Relaxed structures from a DFT study of the etch step CCl4(g) → CCl3 (on 3 Cu) + Cl (on 3 Cu), where the CCl3 is held only through its Cl, with no bond from its C to the surface (CCl4 breaking its C-Cl bond) on bare Cu(111)

They can include metastable forms and reference structures, such as a clean host or a free molecule. Learned potentials proposed many of the starting structures, and made any amorphous part.

A slab (CCl4Cu64), relaxed in r2SCAN+rVV10 with the first 32 atoms held:
69
Lattice="10.07 0 0 -5.035 8.7209 0 0 0 25" pbc="T T F"
Cu 0 1.454 6
Cu 2.518 1.454 6
Cu 5.035 1.454 6
Cu 7.553 1.454 6
Cu -1.259 3.634 6
Cu 1.259 3.634 6
Cu 3.776 3.634 6
Cu 6.294 3.634 6
Cu -2.517 5.814 6
Cu 0 5.814 6
Cu 2.517 5.814 6
Cu 5.035 5.814 6
Cu -3.776 7.994 6
Cu -1.259 7.994 6
Cu 1.259 7.994 6
Cu 3.776 7.994 6
Cu 1.259 0.727 8.056
Cu 3.776 0.727 8.056
Cu 6.294 0.727 8.056
Cu 8.811 0.727 8.056
Cu 0 2.907 8.056
Cu 2.517 2.907 8.056
Cu 5.035 2.907 8.056
Cu 7.552 2.907 8.056
Cu -1.259 5.087 8.056
Cu 1.259 5.087 8.056
Cu 3.776 5.087 8.056
Cu 6.294 5.087 8.056
Cu -2.518 7.267 8.056
Cu 0 7.267 8.056
Cu 2.518 7.267 8.056
Cu 5.035 7.267 8.056
Cu 2.507 0.002 10.09
Cu 5.025 0.004 10.096
Cu 7.547 0.004 10.095
Cu 10.065 0.002 10.09
Cu 1.251 2.186 10.103
Cu 3.768 2.182 10.096
Cu 6.286 2.184 10.099
Cu 8.804 2.181 10.095
Cu -0.005 4.366 10.119
Cu 2.507 4.366 10.118
Cu 5.029 4.366 10.096
Cu 7.543 4.366 10.096
Cu -1.265 6.543 10.105
Cu 1.251 6.54 10.119
Cu 3.767 6.543 10.103
Cu 6.286 6.548 10.09
Cu -0.014 1.448 12.127
Cu 2.513 1.448 12.127
Cu 5.026 1.458 12.138
Cu 7.542 1.458 12.138
Cu -1.287 3.627 12.118
Cu 3.786 3.627 12.119
Cu 6.285 3.637 12.139
Cu -2.539 5.82 12.128
Cu 5.038 5.819 12.128
Cu -3.786 7.999 12.136
Cu -1.275 8.008 12.128
Cu 1.249 8.02 12.118
Cu 3.774 8.008 12.127
Cu 1.25 3.623 12.163
Cu -0.023 5.826 12.166
Cu 2.522 5.826 12.163
Cl 1.246 3.417 14.933
Cl -0.2 5.937 14.918
Cl 2.707 5.93 14.931
C 1.249 5.096 15.543
Cl 1.241 5.102 17.302
